Relaxed point defects in Mg2SiPt4 (P4/mmm)

Each is one defect in a periodic cell, named by the atoms that it adds and removes. Nearby atoms may have rearranged, and its site needn't be the most stable one. Unless it was free, the lattice is the bulk crystal's, which may come from another functional.

One Mg vacancy (Mg15Pt32Si8), relaxed in r2SCAN:
55
Lattice="0 -8.0307 6.7336 -8.0307 0 6.7336 -16.0615 -16.0615 13.4672" pbc="T T T"
Si -4.015 -4.015 3.367
Si 0 -4.015 3.367
Si -4.015 0 3.367
Pt -2.008 -4.03 4.823
Pt -4.03 -2.008 4.823
Mg -8.031 -8.031 6.734
Mg -3.999 -8.031 6.734
Mg -1.873 -6.158 6.734
Mg -6.017 -6.017 6.734
Mg -8.031 -3.999 6.734
Mg -4.015 -4.015 6.734
Mg -6.158 -1.873 6.734
Pt -8.031 -10.046 8.621
Pt -4.001 -10.038 8.644
Pt -10.046 -8.031 8.621
Pt -6.016 -8.031 8.621
Pt -8.031 -6.016 8.621
Pt -10.038 -4.001 8.644
Si -12.046 -12.046 10.1
Si -8.031 -12.046 10.1
Si -12.046 -8.031 10.1
Si -8.031 -8.031 10.073
Pt -8.031 -10.034 11.5
Pt -10.034 -8.031 11.5
Pt -6.027 -8.031 11.5
Pt -8.031 -6.027 11.5
Pt -10.038 -12.032 11.557
Pt -6.023 -12.032 11.557
Pt -12.032 -10.038 11.557
Pt -12.032 -6.023 11.557
Mg -12.062 -16.061 13.467
Mg -14.188 -14.188 13.467
Mg -10.044 -14.048 13.467
Mg -16.061 -12.062 13.467
Mg -12.046 -12.046 13.467
Mg -14.048 -10.044 13.467
Mg -9.904 -9.904 13.467
Pt -16.061 -18.065 15.435
Pt -12.061 -18.069 15.378
Pt -18.065 -16.061 15.435
Pt -14.058 -16.061 15.435
Pt -16.061 -14.058 15.435
Pt -12.061 -14.054 15.378
Pt -18.069 -12.061 15.378
Pt -14.054 -12.061 15.378
Si -16.061 -16.061 16.861
Pt -14.054 -20.091 18.29
Pt -16.061 -18.077 18.313
Pt -18.077 -16.061 18.313
Pt -14.046 -16.061 18.313
Pt -20.091 -14.054 18.29
Pt -16.061 -14.046 18.313
Mg -18.075 -18.075 20.201
Pt -20.062 -22.085 22.111
Pt -22.085 -20.062 22.111
